Relaxed structures from a DFT study of these cases:
- the reaction N-H* + Hf(NMe2)4 → N-Hf(NMe2)3* + HNMe2 (Hf(NMe2)4 = tetrakis(dimethylamido)hafnium) at a full inhibitor layer of acetic acid (bound by AcOH + NH2* → C2H3O2* + NH3; 4.3 per nm²) on amorphous Si3N4 with 4.3 NH2 and 4.3 NH per nm²
- the reaction [C2H3O2]* + Hf(NMe2)4 → NMe2* + [C2H3O2]Hf(NMe2)3 (Hf(NMe2)4 = tetrakis(dimethylamido)hafnium) at a full inhibitor layer of acetic acid (bound by AcOH + NH2* → C2H3O2* + NH3; 4.3 per nm²) on amorphous Si3N4 with 4.3 NH2 and 4.3 NH per nm²
- tetrakis(dimethylamido)hafnium adsorbed on a full inhibitor layer of acetic acid (bound by AcOH + NH2* → C2H3O2* + NH3; 4.3 per nm²) on amorphous Si3N4 with 4.3 NH2 and 4.3 NH per nm²
- the reaction N-H* + Hf(NMe2)4 → N-Hf(NMe2)3* + HNMe2 (Hf(NMe2)4 = tetrakis(dimethylamido)hafnium) at a full inhibitor layer of acetic acid (bound by AcOH + NH2* → C2H3O2* + NH3; 4.3 per nm²), less one molecule per cell, on amorphous Si3N4 with 4.3 NH2 and 4.3 NH per nm²
- the reaction [C2H3O2]* + Hf(NMe2)4 → NMe2* + [C2H3O2]Hf(NMe2)3 (Hf(NMe2)4 = tetrakis(dimethylamido)hafnium) at a full inhibitor layer of acetic acid (bound by AcOH + NH2* → C2H3O2* + NH3; 4.3 per nm²), less one molecule per cell, on amorphous Si3N4 with 4.3 NH2 and 4.3 NH per nm²
- tetrakis(dimethylamido)hafnium adsorbed on a full inhibitor layer of acetic acid (bound by AcOH + NH2* → C2H3O2* + NH3; 4.3 per nm²), less one molecule per cell, on amorphous Si3N4 with 4.3 NH2 and 4.3 NH per nm²

They can include metastable forms and reference structures, such as a clean host or a free molecule. Learned potentials proposed many of the starting structures, and made any amorphous part.

A slab (C18H57HfN45O10Si31), relaxed in r2SCAN+rVV10 with the first 39 atoms held:
162
Lattice="10.7284 0 0 0.5929 10.8538 0 0 0 30" pbc="T T F"
H 2.188 4.547 6
H 5.754 2.33 6.18
H 10.494 4.261 6.169
H 3.997 7.335 6.398
H 6.981 8.052 6.418
H 3.483 2.948 6.589
H 6.258 10.457 6.727
H 5.228 4.859 6.786
Si 1.007 4.577 6.898
H 1.956 8.568 7.009
H 10.335 1.802 7.178
N 3.734 6.919 7.282
Si 5.192 1.868 7.478
N 3.711 2.662 7.536
N 8.811 6.255 7.483
H 2.967 10.382 7.474
N 5.474 0.144 7.553
H 8.732 0.884 7.606
H 11.187 8.916 7.608
N 0.959 6.191 7.706
Si 7.428 7.49 7.714
N 8.138 0.096 7.828
Si 4.791 5.75 7.882
Si 2.231 7.385 7.867
N 10.335 8.554 8.019
N 1.193 3.546 8.275
Si 10.277 6.88 8.401
N 3.258 10.443 8.433
Si 10.619 2.415 8.501
N 6.178 6.616 8.522
Si 6.697 0.455 8.707
N 6.376 2.136 8.839
Si 2.889 3.427 8.774
Si 9.291 9.658 8.783
Si 8.696 4.95 8.914
N 7.897 8.588 8.904
N 9.094 3.269 8.985
N 3.942 4.813 9.137
N 2.371 7.853 9.543
Si 2.262 0.794 9.617
N 0.54 1.144 9.571
Si 3.481 9.26 9.636
Si 7.49 3.038 9.838
N 9.795 5.963 9.793
N 7.27 4.746 9.882
N 3.083 2.263 9.988
N 4.976 8.629 10.005
Si 6.628 8.924 10.026
Si 6.415 6.201 10.213
N 7.107 10.531 10.34
N 9.648 10.515 10.307
Si 3.933 5.085 10.831
N 3.414 10.559 10.811
Si 10.52 0.262 10.898
Si 1.975 7.065 11.103
N 7.021 7.6 11.094
N 5.009 6.286 11.238
N 2.3 5.332 11.272
N 7.77 2.501 11.476
Si 10.032 5.748 11.457
Si 8.429 10.296 11.502
Si 3.668 2.452 11.602
N 4.665 3.791 11.63
Si 4.722 7.944 11.635
N 0.965 9.687 11.622
N 10.51 4.107 11.828
N 0.392 7.042 11.75
N 3.043 7.998 12.135
N 4.746 1.257 12.159
N 10.461 1.361 12.277
Si 9.416 2.76 12.27
Si 1.443 4.231 12.328
N 8.985 8.829 12.331
Si 4.371 10.712 12.266
Si 10.658 8.558 12.427
Si 6.44 1.708 12.502
N 2.214 2.695 12.545
N 8.715 6.01 12.521
Si 7.943 7.498 12.502
H 4.909 4.097 12.57
N 5.233 9.284 12.618
Si 2.148 9.36 12.847
N 7.304 0.295 12.854
Si 1.275 1.393 13.192
H 8.593 5.397 13.32
N 2.928 10.846 13.314
H 5.898 9.293 13.376
H 7.718 0.172 13.77
O 6.262 2.697 13.844
O 9.065 3.191 13.84
O 1.352 4.912 13.884
O 7.029 7.676 13.881
N 0.879 8.779 13.876
O 3.572 5.17 14.104
C 2.454 5.24 14.571
H 0.969 8.074 14.594
O 0.761 1.71 14.728
C 6.695 6.866 14.91
C 5.673 2.185 14.964
H 4.662 7.362 15.048
H 8.874 9.022 14.999
O 5.373 1.018 15.058
C 8.954 2.62 15.056
O 7.248 5.813 15.114
O 8.557 1.497 15.241
H 5.018 4.103 15.59
C 5.551 7.434 15.683
C 1.51 1.773 15.862
H 9.649 6.804 15.894
H 5.729 8.49 15.897
O 2.361 2.607 16.024
C 5.488 3.218 16.019
H 10.381 3.896 15.959
C 2.179 5.737 15.958
H 2.501 6.779 16.032
C 8.841 9.397 16.03
C 9.354 3.571 16.138
H 8.724 4.459 16.082
H 8.029 10.122 16.101
H 1.129 5.661 16.223
H 9.789 9.931 16.193
H 6.469 3.526 16.384
H 1.886 10.605 16.416
H 5.392 6.873 16.6
H 2.783 5.156 16.654
H 4.888 2.812 16.828
C 1.093 0.735 16.851
C 9.686 7.318 16.87
H 10.741 0.793 16.998
H 10.693 7.755 16.979
N 8.655 8.322 16.984
H 9.263 3.094 17.112
H 4.788 10.74 17.296
H 6.398 1.051 17.536
H 9.578 6.547 17.644
H 7.071 5.356 17.747
H 1.629 0.855 17.788
H 4.527 9.234 18.203
C 5 10.221 18.243
H 5.395 5.17 18.273
C 6.492 0.531 18.497
N 6.423 10.093 18.464
C 6.407 5.448 18.609
H 7.562 0.413 18.702
Hf 7.567 8.432 18.697
H 10.204 9.845 18.87
H 4.511 10.792 19.049
N 6.446 6.792 19.132
H 6.078 1.183 19.282
H 6.707 4.703 19.362
H 4.484 6.804 19.941
C 10.154 9.532 19.918
H 11.076 8.972 20.137
C 5.529 6.986 20.238
N 8.972 8.732 20.155
H 10.173 10.44 20.541
H 5.579 8.019 20.61
H 5.752 6.321 21.086
C 8.922 8.244 21.514
H 8.03 7.633 21.673
H 9.797 7.622 21.757
H 8.899 9.067 22.246

A slab (C18H57HfN45O10Si31), relaxed in r2SCAN+rVV10 with the first 39 atoms held:
162
Lattice="10.7284 0 0 0.5929 10.8538 0 0 0 30" pbc="T T F"
H 2.188 4.547 6
H 5.754 2.33 6.18
H 10.494 4.261 6.169
H 3.997 7.335 6.398
H 6.981 8.052 6.418
H 3.483 2.948 6.589
H 6.258 10.457 6.727
H 5.228 4.859 6.786
Si 1.007 4.577 6.898
H 1.956 8.568 7.009
H 10.335 1.802 7.178
N 3.734 6.919 7.282
Si 5.192 1.868 7.478
N 3.711 2.662 7.536
N 8.811 6.255 7.483
H 2.967 10.382 7.474
N 5.474 0.144 7.553
H 8.732 0.884 7.606
H 11.187 8.916 7.608
N 0.959 6.191 7.706
Si 7.428 7.49 7.714
N 8.138 0.096 7.828
Si 4.791 5.75 7.882
Si 2.231 7.385 7.867
N 10.335 8.554 8.019
N 1.193 3.546 8.275
Si 10.277 6.88 8.401
N 3.258 10.443 8.433
Si 10.619 2.415 8.501
N 6.178 6.616 8.522
Si 6.697 0.455 8.707
N 6.376 2.136 8.839
Si 2.889 3.427 8.774
Si 9.291 9.658 8.783
Si 8.696 4.95 8.914
N 7.897 8.588 8.904
N 9.094 3.269 8.985
N 3.942 4.813 9.137
N 2.371 7.853 9.543
Si 2.259 0.793 9.621
N 0.535 1.149 9.588
Si 3.483 9.261 9.639
Si 7.496 3.036 9.832
N 9.791 5.962 9.785
N 7.269 4.742 9.879
N 3.086 2.261 9.987
N 4.978 8.633 10.021
Si 6.635 8.919 10.035
Si 6.42 6.198 10.212
N 7.107 10.53 10.345
N 9.646 10.507 10.32
Si 3.937 5.087 10.829
N 3.411 10.559 10.817
Si 10.516 0.262 10.917
Si 1.97 7.059 11.097
N 7.046 7.586 11.083
N 5.012 6.287 11.237
N 2.305 5.329 11.272
Si 10.026 5.74 11.441
N 7.782 2.488 11.462
Si 8.423 10.293 11.518
Si 3.667 2.452 11.603
N 4.662 3.792 11.633
Si 4.707 7.938 11.641
N 0.956 9.682 11.633
N 0.384 7.037 11.728
N 10.51 4.095 11.788
N 3.036 7.986 12.136
N 4.741 1.261 12.178
N 10.467 1.355 12.319
Si 9.42 2.763 12.269
Si 1.434 4.224 12.309
Si 4.37 10.709 12.272
Si 10.647 8.54 12.424
N 8.972 8.83 12.372
Si 6.445 1.717 12.489
N 2.211 2.692 12.537
N 8.707 5.988 12.507
Si 7.936 7.483 12.507
H 4.922 4.095 12.568
N 5.247 9.281 12.61
Si 2.142 9.343 12.847
N 7.307 0.31 12.862
Si 1.293 1.396 13.224
N 2.919 10.83 13.329
H 8.754 5.464 13.374
H 5.737 9.215 13.488
H 7.689 0.164 13.787
O 6.312 2.77 13.786
O 9.088 3.237 13.83
O 1.28 4.912 13.848
O 6.932 7.548 13.849
N 0.879 8.729 13.862
O 3.475 5.133 14.262
C 2.321 5.23 14.627
H 0.985 8.021 14.574
O 0.98 1.919 14.774
C 5.82 2.3 14.968
C 9 2.655 15.047
O 5.469 1.156 15.109
C 7.125 7.033 15.084
O 8.615 1.524 15.211
H 0.606 10.445 15.26
O 8.164 6.513 15.414
H 5.074 6.67 15.453
H 4.856 3.961 15.829
H 6.606 4.044 15.924
H 10.425 3.953 15.898
C 5.908 7.187 15.936
C 0.982 1.37 15.998
C 5.757 3.367 16.008
C 1.901 5.674 15.992
H 0.93 6.167 15.976
H 5.64 8.244 16.01
C 9.427 3.584 16.133
C 0.318 0.062 16.187
H 8.777 4.46 16.159
H 2.662 6.31 16.439
H 3.961 10.31 16.413
H 1.801 4.778 16.614
H 10.168 0.25 16.81
H 1.582 10.277 16.768
O 1.464 2.016 16.917
H 6.085 6.781 16.928
H 5.709 2.92 16.997
H 3.802 1.006 17.126
H 9.428 3.071 17.09
C 4.247 10.805 17.363
H 5.231 10.397 17.646
H 3.428 3.345 17.706
H 2.87 8.58 17.979
N 3.271 10.62 18.409
H 3.217 4.876 18.573
H 9.278 10.825 18.592
C 3.402 3.796 18.7
C 3.2 9.235 18.81
H 8.514 2.439 19.011
H 4.41 3.704 19.142
H 4.181 8.854 19.135
H 10.768 9.997 19.079
N 10.239 1.235 19.294
Hf 1.566 1.303 19.254
C 10.107 10.837 19.318
N 2.39 3.174 19.515
H 9.939 3.284 19.644
H 2.501 9.105 19.638
C 9.388 2.34 19.677
H 9.668 10.637 20.308
H 8.988 2.217 20.696
H 1.952 4.902 20.656
C 2.265 3.854 20.79
H 3.828 0.336 20.864
N 1.765 0.601 21.17
H 3.217 3.869 21.345
H 1.524 3.362 21.422
C 3.087 0.277 21.666
H 10.525 0.772 21.864
H 3.72 10.11 22.08
C 0.79 0.515 22.23
H 3.403 0.961 22.469
H 1.336 10.355 22.662
H 1.03 1.197 23.063

A slab (C18H57HfN45O10Si31), relaxed in r2SCAN+rVV10 with the first 39 atoms held:
162
Lattice="10.7284 0 0 0.5929 10.8538 0 0 0 30" pbc="T T F"
H 2.188 4.547 6
H 5.754 2.33 6.18
H 10.494 4.261 6.169
H 3.997 7.335 6.398
H 6.981 8.052 6.417
H 3.483 2.948 6.589
H 6.258 10.457 6.727
H 5.228 4.859 6.786
Si 1.007 4.577 6.898
H 1.956 8.568 7.009
H 10.335 1.802 7.178
N 3.734 6.919 7.282
Si 5.192 1.868 7.478
N 3.711 2.662 7.536
N 8.811 6.255 7.483
H 2.967 10.382 7.474
N 5.474 0.144 7.553
H 8.732 0.884 7.606
H 11.187 8.916 7.608
N 0.959 6.191 7.706
Si 7.428 7.49 7.714
N 8.138 0.096 7.828
Si 4.791 5.75 7.882
Si 2.231 7.385 7.867
N 10.335 8.554 8.019
N 1.193 3.546 8.275
Si 10.277 6.88 8.401
N 3.258 10.443 8.433
Si 10.619 2.415 8.501
N 6.178 6.616 8.522
Si 6.697 0.455 8.707
N 6.376 2.136 8.839
Si 2.889 3.427 8.774
Si 9.291 9.658 8.783
Si 8.696 4.95 8.914
N 7.897 8.588 8.904
N 9.094 3.269 8.985
N 3.942 4.813 9.137
N 2.371 7.853 9.543
Si 2.262 0.794 9.617
N 0.539 1.142 9.572
Si 3.482 9.261 9.636
Si 7.49 3.038 9.837
N 9.796 5.963 9.791
N 7.27 4.745 9.881
N 3.083 2.263 9.988
N 4.977 8.63 10.01
Si 6.632 8.922 10.03
Si 6.419 6.201 10.213
N 7.108 10.53 10.342
N 9.648 10.507 10.31
Si 3.934 5.086 10.832
N 3.414 10.559 10.812
Si 10.518 0.259 10.9
Si 1.97 7.064 11.104
N 7.037 7.593 11.085
N 5.012 6.287 11.241
N 2.3 5.332 11.274
N 7.769 2.503 11.474
Si 10.03 5.745 11.454
Si 8.428 10.297 11.508
Si 3.669 2.451 11.604
N 4.662 3.793 11.635
Si 4.712 7.943 11.635
N 0.961 9.685 11.632
N 10.508 4.101 11.811
N 0.387 7.044 11.752
N 3.04 7.994 12.14
N 4.748 1.259 12.163
N 10.461 1.36 12.277
Si 9.415 2.759 12.266
Si 1.437 4.223 12.318
Si 4.377 10.711 12.266
Si 10.653 8.556 12.439
N 8.978 8.832 12.355
Si 6.442 1.718 12.507
N 2.212 2.689 12.542
N 8.715 6.003 12.518
Si 7.942 7.491 12.502
H 4.902 4.096 12.577
N 5.244 9.281 12.61
N 7.32 0.313 12.854
Si 2.147 9.358 12.852
Si 1.276 1.386 13.192
H 8.601 5.395 13.323
N 2.934 10.84 13.318
H 5.841 9.26 13.423
H 7.685 0.148 13.783
O 6.264 2.709 13.849
O 9.072 3.196 13.833
O 1.32 4.896 13.874
O 7.009 7.635 13.877
N 0.881 8.775 13.886
O 3.536 5.117 14.152
C 2.408 5.21 14.589
H 0.98 8.064 14.597
O 0.761 1.696 14.729
C 6.638 6.757 14.837
H 4.628 7.421 14.856
C 5.72 2.164 14.978
O 7.233 5.728 15.043
O 5.438 0.992 15.05
C 8.977 2.647 15.061
H 8.448 9.283 15.095
O 8.552 1.539 15.27
H 9.492 7.043 15.632
C 5.432 7.235 15.571
H 4.867 3.955 15.695
C 1.5 1.669 15.873
H 10.439 3.935 15.889
C 2.09 5.674 15.977
O 2.399 2.442 16.073
C 5.532 3.169 16.061
C 9.426 3.603 16.118
H 8.785 4.486 16.092
H 1.035 5.906 16.096
H 5.664 8.173 16.086
C 8.646 9.545 16.144
H 2.704 6.539 16.228
H 9.632 10.026 16.174
H 6.485 3.646 16.292
H 5.114 6.485 16.291
H 1.704 10.503 16.333
H 7.906 10.298 16.435
H 2.356 4.863 16.66
C 9.601 7.414 16.666
H 10.611 7.853 16.749
C 1.004 0.624 16.816
H 5.102 2.687 16.934
H 10.661 0.767 16.977
N 8.588 8.38 17.007
H 4.705 10.452 16.973
H 9.384 3.129 17.097
H 9.556 6.548 17.333
H 3.69 8.283 17.683
H 5.56 0.154 17.802
H 1.552 0.653 17.754
H 6.827 5.974 17.781
C 5.23 10.435 17.94
N 5.514 9.087 18.395
C 4.301 8.337 18.602
H 4.015 0.127 18.667
H 7.854 4.844 18.655
Hf 7.456 8.494 18.697
C 7.078 5.613 18.789
H 10.2 9.879 18.837
H 4.52 7.313 18.918
H 6.184 5.113 19.193
H 9.065 0.661 19.254
H 3.662 8.795 19.375
N 7.535 6.701 19.632
C 9.676 10.466 19.595
N 8.34 9.952 19.803
H 6.959 0.94 20.49
H 10.273 10.438 20.519
C 7.611 10.733 20.782
H 8.786 5.529 20.864
C 7.96 6.252 20.936
H 6.588 10.362 20.888
H 7.144 5.757 21.483
H 8.304 7.098 21.533
H 8.087 10.694 21.773

A slab (C10H33N41O10Si31), relaxed in r2SCAN+rVV10 with the first 39 atoms held:
125
Lattice="10.7284 0 0 0.5929 10.8538 0 0 0 25" pbc="T T F"
H 2.188 4.547 6
H 5.754 2.33 6.18
H 10.494 4.261 6.169
H 3.997 7.335 6.398
H 6.981 8.052 6.418
H 3.483 2.948 6.589
H 6.258 10.457 6.727
H 5.228 4.859 6.786
Si 1.007 4.577 6.898
H 1.956 8.568 7.009
H 10.335 1.802 7.179
N 3.734 6.919 7.282
Si 5.192 1.868 7.478
N 3.711 2.662 7.536
N 8.811 6.255 7.483
H 2.967 10.382 7.474
N 5.474 0.144 7.553
H 8.732 0.884 7.606
H 11.187 8.916 7.608
N 0.959 6.191 7.706
Si 7.428 7.49 7.714
N 8.138 0.096 7.828
Si 4.791 5.75 7.882
Si 2.231 7.385 7.867
N 10.335 8.554 8.019
N 1.193 3.546 8.275
Si 10.277 6.88 8.401
N 3.258 10.443 8.433
Si 10.619 2.415 8.501
N 6.178 6.616 8.522
Si 6.697 0.455 8.707
N 6.376 2.136 8.839
Si 2.889 3.427 8.774
Si 9.291 9.658 8.783
Si 8.696 4.95 8.914
N 7.897 8.588 8.904
N 9.094 3.269 8.985
N 3.942 4.813 9.137
N 2.371 7.853 9.543
Si 2.26 0.793 9.617
N 0.537 1.142 9.573
Si 3.485 9.26 9.636
Si 7.493 3.038 9.836
N 9.796 5.962 9.789
N 7.269 4.743 9.878
N 3.081 2.263 9.989
N 4.978 8.63 10.018
Si 6.634 8.918 10.034
Si 6.419 6.199 10.213
N 7.105 10.529 10.345
N 9.642 10.506 10.316
Si 3.932 5.092 10.829
N 3.417 10.559 10.81
Si 10.515 0.26 10.902
Si 1.967 7.068 11.103
N 7.048 7.586 11.082
N 5.01 6.29 11.237
N 2.299 5.336 11.273
Si 10.031 5.747 11.449
N 7.775 2.502 11.473
Si 8.421 10.296 11.517
Si 3.668 2.455 11.602
N 4.658 3.798 11.634
Si 4.705 7.941 11.642
N 0.96 9.686 11.627
N 0.384 7.048 11.749
N 10.51 4.104 11.816
N 3.035 7.995 12.141
N 4.749 1.264 12.162
N 10.465 1.361 12.282
Si 9.418 2.763 12.274
Si 1.439 4.23 12.321
Si 4.381 10.712 12.258
Si 10.65 8.56 12.439
N 8.973 8.833 12.371
Si 6.444 1.72 12.499
N 2.217 2.698 12.545
N 8.707 5.99 12.508
Si 7.941 7.486 12.503
H 4.903 4.103 12.574
N 5.253 9.283 12.604
Si 2.145 9.362 12.848
N 7.302 0.308 12.864
Si 1.28 1.391 13.191
N 2.937 10.843 13.31
H 8.751 5.474 13.38
H 5.781 9.238 13.461
H 7.734 0.202 13.775
O 6.284 2.735 13.826
O 9.081 3.176 13.851
O 1.31 4.935 13.859
O 6.949 7.553 13.856
N 0.878 8.784 13.882
O 3.512 5.224 14.18
C 2.367 5.333 14.572
H 0.974 8.087 14.604
O 0.814 1.743 14.73
C 5.718 2.258 14.974
O 5.367 1.112 15.097
C 9.006 2.569 15.058
C 7.086 6.95 15.054
O 8.608 1.443 15.218
O 8.081 6.343 15.374
H 5.055 6.534 15.418
H 4.767 3.986 15.699
C 1.589 1.776 15.852
H 10.457 3.834 15.939
C 2 5.922 15.9
C 5.859 7.108 15.89
H 5.55 8.155 15.911
C 5.583 3.326 16.006
H 0.938 6.149 15.968
O 2.262 2.735 16.122
H 6.49 3.929 16.056
H 2.601 6.812 16.085
H 2.446 10.564 16.106
C 9.446 3.485 16.154
H 8.812 4.372 16.176
C 1.435 0.543 16.677
H 2.249 5.181 16.663
H 0.374 0.328 16.814
H 6.04 6.743 16.897
H 5.346 2.882 16.968
H 9.413 2.965 17.109
H 1.949 0.648 17.628

A slab (C10H33N41O10Si31), relaxed in r2SCAN+rVV10 with the first 39 atoms held:
125
Lattice="10.7284 0 0 0.5929 10.8538 0 0 0 25" pbc="T T F"
H 2.188 4.547 6
H 5.754 2.33 6.18
H 10.494 4.261 6.169
H 3.997 7.335 6.398
H 6.981 8.052 6.418
H 3.483 2.948 6.589
H 6.258 10.457 6.727
H 5.228 4.859 6.786
Si 1.007 4.577 6.898
H 1.956 8.568 7.009
H 10.335 1.802 7.179
N 3.734 6.919 7.282
Si 5.192 1.868 7.478
N 3.711 2.662 7.536
N 8.811 6.255 7.483
H 2.967 10.382 7.474
N 5.474 0.144 7.553
H 8.732 0.884 7.606
H 11.187 8.916 7.608
N 0.959 6.191 7.706
Si 7.428 7.49 7.714
N 8.138 0.096 7.828
Si 4.791 5.75 7.882
Si 2.231 7.385 7.867
N 10.335 8.554 8.019
N 1.193 3.546 8.275
Si 10.277 6.88 8.401
N 3.258 10.443 8.433
Si 10.619 2.415 8.501
N 6.178 6.616 8.522
Si 6.697 0.455 8.707
N 6.376 2.136 8.839
Si 2.889 3.427 8.774
Si 9.291 9.658 8.783
Si 8.696 4.95 8.914
N 7.897 8.588 8.904
N 9.094 3.269 8.985
N 3.942 4.813 9.137
N 2.371 7.853 9.543
Si 2.261 0.793 9.617
N 0.538 1.142 9.572
Si 3.485 9.26 9.635
Si 7.493 3.037 9.838
N 9.795 5.962 9.791
N 7.269 4.744 9.879
N 3.082 2.263 9.989
N 4.978 8.629 10.014
Si 6.633 8.92 10.032
Si 6.419 6.2 10.213
N 7.105 10.529 10.344
N 9.643 10.508 10.315
Si 3.932 5.091 10.829
N 3.417 10.559 10.81
Si 10.515 0.261 10.9
Si 1.968 7.067 11.102
N 7.044 7.589 11.084
N 5.011 6.29 11.238
N 2.298 5.335 11.272
N 7.774 2.502 11.475
Si 10.029 5.747 11.452
Si 8.422 10.297 11.515
Si 3.669 2.455 11.603
N 4.659 3.798 11.633
Si 4.707 7.942 11.638
N 0.961 9.687 11.626
N 0.385 7.046 11.749
N 10.507 4.104 11.818
N 3.036 7.996 12.137
N 4.749 1.264 12.162
N 10.466 1.36 12.281
Si 9.417 2.761 12.275
Si 1.438 4.229 12.321
Si 4.381 10.712 12.26
Si 10.652 8.559 12.437
N 8.977 8.833 12.364
Si 6.443 1.718 12.502
N 2.217 2.698 12.546
N 8.707 5.995 12.514
Si 7.942 7.489 12.503
H 4.915 4.102 12.57
N 5.248 9.282 12.606
Si 2.147 9.362 12.845
N 7.3 0.304 12.864
Si 1.281 1.391 13.19
N 2.937 10.843 13.31
H 8.708 5.459 13.376
H 5.804 9.243 13.445
H 7.737 0.203 13.773
O 6.282 2.732 13.828
O 9.082 3.168 13.854
O 1.307 4.929 13.862
O 6.971 7.593 13.865
N 0.882 8.783 13.88
O 3.505 5.261 14.174
C 2.361 5.336 14.574
H 0.99 8.079 14.595
O 0.814 1.732 14.731
C 5.702 2.26 14.972
C 6.967 6.902 15.023
O 5.354 1.112 15.095
C 9.012 2.556 15.059
O 8.605 1.432 15.216
O 7.826 6.108 15.319
H 4.879 6.94 15.297
H 4.827 4.057 15.633
C 1.602 1.759 15.844
H 10.459 3.843 15.918
C 1.984 5.886 15.917
C 5.772 7.241 15.852
C 5.559 3.332 15.998
H 0.932 6.163 15.963
H 5.723 8.32 16.01
O 2.3 2.704 16.098
H 6.503 3.863 16.123
H 2.392 10.54 16.107
C 9.466 3.461 16.158
H 8.804 4.325 16.216
H 2.623 6.732 16.167
H 2.165 5.096 16.649
C 1.429 0.538 16.682
H 5.813 6.717 16.803
H 0.365 0.363 16.85
H 5.215 2.902 16.934
H 9.475 2.922 17.102
H 1.973 0.631 17.617

A slab (C18H57HfN45O10Si31), relaxed in r2SCAN+rVV10 with the first 39 atoms held:
162
Lattice="10.7284 0 0 0.5929 10.8538 0 0 0 30" pbc="T T F"
H 2.188 4.547 6
H 5.754 2.33 6.18
H 10.494 4.261 6.169
H 3.997 7.335 6.398
H 6.981 8.052 6.417
H 3.483 2.948 6.589
H 6.258 10.457 6.727
H 5.228 4.859 6.786
Si 1.007 4.577 6.898
H 1.956 8.568 7.009
H 10.335 1.802 7.178
N 3.734 6.919 7.282
Si 5.192 1.868 7.478
N 3.711 2.662 7.536
N 8.811 6.255 7.483
H 2.967 10.382 7.474
N 5.474 0.144 7.553
H 8.732 0.884 7.606
H 11.187 8.916 7.608
N 0.959 6.191 7.706
Si 7.428 7.49 7.714
N 8.138 0.096 7.828
Si 4.791 5.75 7.882
Si 2.231 7.385 7.867
N 10.335 8.554 8.019
N 1.193 3.546 8.275
Si 10.277 6.88 8.401
N 3.258 10.443 8.433
Si 10.619 2.415 8.501
N 6.178 6.616 8.522
Si 6.697 0.455 8.707
N 6.376 2.136 8.839
Si 2.889 3.427 8.774
Si 9.291 9.658 8.783
Si 8.696 4.95 8.914
N 7.897 8.588 8.904
N 9.094 3.269 8.985
N 3.942 4.813 9.137
N 2.371 7.853 9.543
Si 2.253 0.795 9.613
N 0.526 1.13 9.579
Si 3.47 9.265 9.636
Si 7.484 3.039 9.828
N 9.812 5.968 9.791
N 7.275 4.748 9.895
N 3.092 2.256 9.975
N 4.968 8.648 10.03
Si 6.627 8.921 10.028
Si 6.412 6.206 10.208
N 9.664 10.444 10.331
N 7.123 10.524 10.343
Si 3.925 5.102 10.831
N 3.388 10.56 10.808
Si 10.536 0.211 10.923
Si 1.946 7.096 11.13
N 7.066 7.587 11.058
N 2.282 5.354 11.25
N 4.999 6.311 11.229
N 7.761 2.474 11.454
Si 10.041 5.761 11.459
Si 8.442 10.249 11.518
Si 3.681 2.456 11.586
N 4.667 3.803 11.625
Si 4.664 7.952 11.644
N 0.948 9.652 11.705
N 10.5 4.092 11.766
N 11.106 7.058 11.829
N 4.744 1.247 12.142
Si 9.428 2.736 12.21
N 3.012 8.008 12.182
Si 4.358 10.705 12.249
N 10.474 1.346 12.28
Si 1.428 4.218 12.265
Si 6.444 1.673 12.481
N 2.206 2.693 12.483
N 8.749 6.011 12.537
Si 7.909 7.462 12.496
N 8.957 8.807 12.486
H 4.929 4.111 12.561
Si 10.666 8.554 12.609
N 5.274 9.284 12.592
N 7.381 0.32 12.838
H 8.288 5.22 12.967
Si 2.109 9.364 12.969
Si 1.298 1.404 13.177
N 2.342 0.004 13.313
H 5.625 9.197 13.536
O 9.027 3.243 13.745
O 1.328 4.826 13.847
H 8.042 10.813 13.774
O 6.241 2.544 13.905
O 6.509 5.25 13.916
O 6.923 7.461 13.893
O 3.546 5.169 14.003
N 0.88 8.833 14.095
C 2.45 5.109 14.519
C 6.462 6.324 14.463
O 0.796 1.808 14.73
H 9.044 6.779 14.794
H 9.33 8.979 14.788
O 5.564 0.721 15.044
C 5.762 1.916 15.001
C 8.84 2.72 14.952
H 3.394 8.434 15.02
O 8.678 1.544 15.168
H 4.454 9.865 15.184
O 2.873 2.334 15.399
C 1.705 2.188 15.658
H 4.798 6.395 15.721
C 3.826 9.153 15.728
H 5.145 3.783 15.793
H 9.729 4.427 15.842
H 7.982 4.46 15.754
C 5.88 6.49 15.829
C 9.333 7.194 15.756
N 9.326 8.68 15.762
H 7.216 8.949 15.848
C 8.835 3.817 15.975
C 2.219 5.392 15.957
H 10.334 6.817 15.972
H 2.156 6.474 16.079
C 5.557 2.843 16.153
H 1.279 4.983 16.318
H 6.127 7.435 16.295
H 8.175 10.353 16.282
H 4.482 8.586 16.399
Hf 0.851 9.3 16.367
C 8.121 9.271 16.363
H 3.051 5.011 16.545
H 6.211 5.662 16.455
H 8.657 6.824 16.525
N 2.818 9.839 16.508
H 6.523 3.03 16.623
H 4.891 2.38 16.873
H 3.628 0.46 17.047
C 1.097 2.396 17.004
H 0.29 3.122 16.951
H 8.769 3.425 16.987
H 8.697 0.927 17.102
H 0.65 1.45 17.325
H 8.063 9.004 17.419
C 3.52 10.613 17.516
H 1.857 2.729 17.706
N 1.123 7.751 17.707
H 3.226 7.618 17.762
N 10.81 10.534 17.87
C 9.135 0.629 18.047
H 2.241 0.317 18.146
H 9.806 7.765 18.236
H 4.114 9.952 18.169
H 10.57 6.165 18.332
C 2.352 7.339 18.349
H 9.498 1.542 18.548
H 2.381 6.25 18.503
C 10.734 7.246 18.482
H 8.349 0.217 18.7
H 1.509 9.652 19.182
C 0.671 10.343 19.193
H 2.458 7.794 19.348
H 0.439 0.448 19.599
H 10.909 7.397 19.556
H 10.65 9.965 19.905
